Relaxed structures from a DFT study of a free-standing (100) film of 6 cation layers cut from antipolar orthorhombic (Pbca) HfO2; indexed on a 10.0 × 5.2 × 5.0 Å cell, with 2 HF taken up on each face per 26 Å² cell

They can include metastable forms, forms that only their symmetry keeps from distorting, and reference structures, such as a clean host or a free molecule. Many lattices were held, and may come from another functional. Learned potentials proposed many of the starting structures, and made any amorphous part.

A film (4 F, 4 H, 12 Hf and 24 O atoms), relaxed in r2SCAN+rVV10:
44
Lattice="5.0416 0 0 0 5.2154 0 0 0 29.7" pbc="T T F"
F 1.728 0.622 7.008
F 4.249 1.981 7.008
H 1.599 2.8 7.018
H 4.12 5.018 7.018
O 1.863 3.218 7.847
O 4.383 4.6 7.847
Hf 3.777 2.76 8.711
Hf 1.256 5.058 8.711
O 2.567 1.233 9.636
O 0.047 1.37 9.636
O 0.017 3.86 10.08
O 2.538 3.959 10.08
Hf 3.837 0.171 11.01
Hf 1.317 2.433 11.01
O 0.681 0.648 11.949
O 3.202 1.955 11.949
O 0.675 3.257 12.758
O 3.196 4.561 12.758
Hf 3.832 2.786 13.698
Hf 1.311 5.032 13.698
O 0.012 1.241 14.618
O 2.533 1.362 14.618
O 2.557 3.849 15.081
O 0.036 3.969 15.081
Hf 3.779 0.178 16.001
Hf 1.258 2.424 16.001
O 1.895 0.649 16.942
O 4.416 1.953 16.941
O 1.889 3.256 17.749
O 4.41 4.562 17.75
Hf 3.774 2.778 18.689
Hf 1.254 5.04 18.689
O 2.553 1.252 19.619
O 0.032 1.35 19.619
O 0.003 3.839 20.064
O 2.524 3.978 20.064
Hf 3.835 0.152 20.988
Hf 1.314 2.45 20.988
O 0.709 0.61 21.851
O 3.23 1.992 21.851
H 0.971 0.192 22.682
H 3.492 2.41 22.682
F 0.85 3.23 22.692
F 3.371 4.588 22.692
